Relaxed point defects in Ru5Rh (Cm)

Each is one defect in a periodic cell, named by the atoms that it adds and removes. Nearby atoms may have rearranged, and its site needn't be the most stable one. Unless it was free, the lattice is the bulk crystal's, which may come from another functional.

Mn in place of one Ru atom (MnRh10Ru49, net moment 0.9 μB), relaxed in PBEsol:
60
Lattice="-3.3634 6.7247 -6.1325 -6.7268 0 -12.2649 -9.7044 0 0.0043" pbc="T T T"
Rh -11.579 5.396 -16.702
Ru -8.996 5.394 -16.354
Ru -15.318 2.692 -14.613
Ru -10.463 4.039 -14.621
Ru -15.314 5.382 -14.617
Ru -12.712 2.69 -14.293
Ru -7.86 4.039 -14.3
Ru -12.709 5.383 -14.299
Ru -14.226 1.332 -12.606
Ru -9.35 2.693 -12.612
Ru -14.205 4.036 -12.607
Ru -9.351 5.382 -12.611
Ru -11.576 1.345 -12.263
Ru -6.728 2.678 -12.267
Ru -11.578 4.037 -12.262
Ru -16.43 5.38 -12.26
Rh -8.215 1.334 -10.569
Rh -13.084 2.691 -10.55
Rh -13.081 0.003 -10.548
Rh -8.229 4.035 -10.549
Rh -13.083 5.383 -10.545
Ru -10.473 0.002 -10.21
Ru -5.632 1.335 -10.222
Ru -10.479 2.69 -10.207
Ru -5.628 4.04 -10.206
Ru -10.482 5.384 -10.204
Ru -7.097 0.003 -8.487
Ru -11.951 1.347 -8.484
Ru -7.099 2.691 -8.489
Ru -11.954 4.038 -8.481
Ru -7.1 5.384 -8.484
Ru -4.494 0.002 -8.166
Ru -9.346 1.346 -8.166
Ru -4.496 2.69 -8.168
Ru -9.349 4.04 -8.16
Ru -4.488 5.389 -8.15
Ru -10.84 0.002 -6.477
Ru -5.988 1.347 -6.479
Ru -10.841 2.693 -6.474
Ru -5.987 4.036 -6.48
Ru -10.863 5.398 -6.473
Ru -8.214 0.002 -6.129
Ru -13.066 1.349 -6.128
Ru -8.215 2.692 -6.13
Ru -3.364 4.051 -6.135
Ru -8.212 5.384 -6.131
Rh -4.868 0.002 -4.416
Rh -9.72 1.347 -4.412
Rh -4.866 2.694 -4.417
Rh -9.721 4.039 -4.418
Ru -2.268 0.002 -4.074
Ru -7.119 1.345 -4.071
Ru -2.265 2.69 -4.074
Ru -7.116 4.039 -4.074
Ru -3.736 1.345 -2.352
Ru -8.602 0.002 -2.324
Ru -5.991 0.002 -2.026
Ru -1.124 1.341 -2.017
Ru -2.604 0.002 -0.338
Mn -9.706 0.002 0

Mn in place of one Rh atom (MnRh9Ru50, net moment 0.5 μB), relaxed in PBEsol:
60
Lattice="-3.3634 6.7247 -6.1325 -6.7268 0 -12.2649 -9.7044 0 0.0043" pbc="T T T"
Rh -11.595 5.383 -16.684
Ru -18.664 5.398 -16.344
Ru -15.323 2.692 -14.62
Ru -10.466 4.037 -14.619
Ru -15.331 5.385 -14.638
Ru -12.72 2.688 -14.294
Ru -7.863 4.033 -14.299
Ru -12.716 5.38 -14.299
Ru -14.199 1.329 -12.591
Ru -9.357 2.686 -12.61
Ru -14.205 4.035 -12.609
Ru -9.354 5.382 -12.617
Ru -16.429 2.688 -12.263
Ru -11.584 4.034 -12.263
Ru -16.431 5.38 -12.266
Ru -11.605 1.326 -12.24
Mn -13.089 0 -10.552
Rh -8.232 1.341 -10.551
Rh -8.232 4.035 -10.552
Rh -13.083 2.669 -10.545
Rh -13.087 5.385 -10.55
Ru -10.532 0 -10.209
Ru -15.301 1.326 -10.211
Ru -10.484 2.69 -10.208
Ru -5.63 4.032 -10.211
Ru -10.488 5.378 -10.207
Ru -7.097 0 -8.491
Ru -11.967 1.34 -8.506
Ru -7.103 2.687 -8.486
Ru -11.96 4.033 -8.488
Ru -7.106 5.382 -8.481
Ru -14.185 0 -8.199
Ru -9.353 1.344 -8.166
Ru -4.5 2.692 -8.167
Ru -9.356 4.037 -8.161
Ru -4.501 5.381 -8.163
Ru -10.844 0 -6.479
Ru -5.99 1.343 -6.485
Ru -10.842 2.69 -6.477
Ru -5.994 4.039 -6.477
Ru -10.835 5.396 -6.458
Ru -8.217 0 -6.136
Ru -13.067 1.344 -6.133
Ru -8.22 2.691 -6.131
Ru -13.065 4.037 -6.131
Ru -8.242 5.399 -6.107
Rh -4.872 0 -4.42
Rh -9.723 1.339 -4.417
Rh -4.869 2.69 -4.42
Rh -9.719 4.056 -4.413
Ru -2.273 0 -4.078
Ru -7.125 1.346 -4.074
Ru -2.267 2.693 -4.079
Ru -7.12 4.034 -4.075
Ru -8.592 0 -2.35
Ru -3.743 1.343 -2.349
Ru -5.991 0 -2.028
Ru -1.138 1.344 -2.031
Ru -2.639 0 -0.342
Ru -0.004 0 0
